Relaxed structures: Fm-3m Cu(100) on Pa-3 CuS2(100)

5 cells of Cu(100) on 1 of CuS2(100), with [031] along [010]; the film is strained by +2.1% and +2.1% in the plane and −3.1% along its normal. The learned potential PET-MAD placed the film on the substrate, for up to three pairs of terminations. DFT then relaxed up to 6 Å on each side of the interface, with the rest of the substrate held and the rest of the film rigid, and the same atoms of each slab alone.

The interface (Cu43S16), relaxed in r2SCAN+rVV10:
59
Lattice="5.7607 0 0 0 5.7607 0 0 0 35.84" pbc="T T F"
S 5.145 0.732 6.875
S 3.494 3.613 6.876
Cu 2.983 0.067 7.67
Cu 5.649 2.946 7.669
S 2.281 2.369 7.942
S 0.596 5.249 7.943
S 5.156 2.273 9.849
S 3.484 5.155 9.85
Cu 2.853 2.876 10.351
Cu 0.025 5.757 10.351
S 2.293 0.591 10.975
S 0.588 3.47 10.973
S 5.144 0.585 12.74
S 3.445 3.417 12.713
Cu 0.008 2.875 13.138
Cu 2.857 5.718 13.29
S 2.217 2.234 13.85
S 0.525 5.106 13.887
S 3.417 5.05 15.589
Cu 2.745 2.829 16.043
Cu 5.65 5.647 16.099
S 2.136 0.509 16.695
S 4.832 2.056 16.716
S 0.644 3.457 16.927
Cu 3.777 3.447 18.736
Cu 2.615 0.002 18.798
Cu 4.915 1.123 18.77
Cu 1.506 2.355 18.79
Cu 0.281 4.656 18.795
Cu 0.876 0.604 20.49
Cu 3.194 1.748 20.502
Cu 5.492 2.888 20.514
Cu 2.064 4.051 20.498
Cu 4.34 5.185 20.477
Cu 2.617 0.015 22.217
Cu 4.914 1.159 22.221
Cu 1.466 2.32 22.217
Cu 3.776 3.471 22.233
Cu 0.32 4.623 22.21
Cu 0.891 0.589 23.934
Cu 3.195 1.741 23.934
Cu 5.499 2.893 23.934
Cu 2.043 4.046 23.934
Cu 4.347 5.198 23.934
Cu 2.618 0.014 25.631
Cu 4.923 1.166 25.631
Cu 1.466 2.318 25.631
Cu 3.77 3.47 25.631
Cu 0.314 4.622 25.631
Cu 0.888 0.588 27.361
Cu 3.193 1.741 27.361
Cu 5.497 2.893 27.361
Cu 2.041 4.045 27.361
Cu 4.345 5.197 27.361
Cu 2.616 0.013 29.026
Cu 4.92 1.165 29.026
Cu 1.464 2.317 29.026
Cu 3.768 3.469 29.026
Cu 0.311 4.621 29.026

The strained slab of Fm-3m Cu(100) alone (Cu35), relaxed in r2SCAN+rVV10:
35
Lattice="5.7607 0 0 0 5.7607 0 0 0 24" pbc="T T F"
Cu 4.942 1.145 6.878
Cu 1.486 2.298 6.878
Cu 3.791 3.449 6.878
Cu 0.333 4.601 6.878
Cu 2.638 5.753 6.877
Cu 0.911 0.569 8.549
Cu 3.214 1.721 8.55
Cu 2.062 4.026 8.55
Cu 5.519 2.873 8.551
Cu 4.366 5.177 8.55
Cu 4.943 1.145 10.278
Cu 1.486 2.297 10.279
Cu 3.791 3.449 10.278
Cu 0.334 4.602 10.278
Cu 2.638 5.753 10.279
Cu 0.91 0.569 12.001
Cu 3.215 1.721 12.001
Cu 5.519 2.873 12.001
Cu 2.063 4.025 12.001
Cu 4.367 5.177 12.001
Cu 4.943 1.145 13.699
Cu 1.486 2.298 13.699
Cu 3.79 3.45 13.699
Cu 0.334 4.602 13.699
Cu 2.638 5.754 13.699
Cu 0.908 0.568 15.429
Cu 3.213 1.72 15.429
Cu 5.517 2.872 15.429
Cu 2.061 4.024 15.429
Cu 4.365 5.177 15.429
Cu 4.94 1.144 17.094
Cu 1.483 2.296 17.094
Cu 3.788 3.449 17.094
Cu 0.331 4.601 17.094
Cu 2.636 5.753 17.094
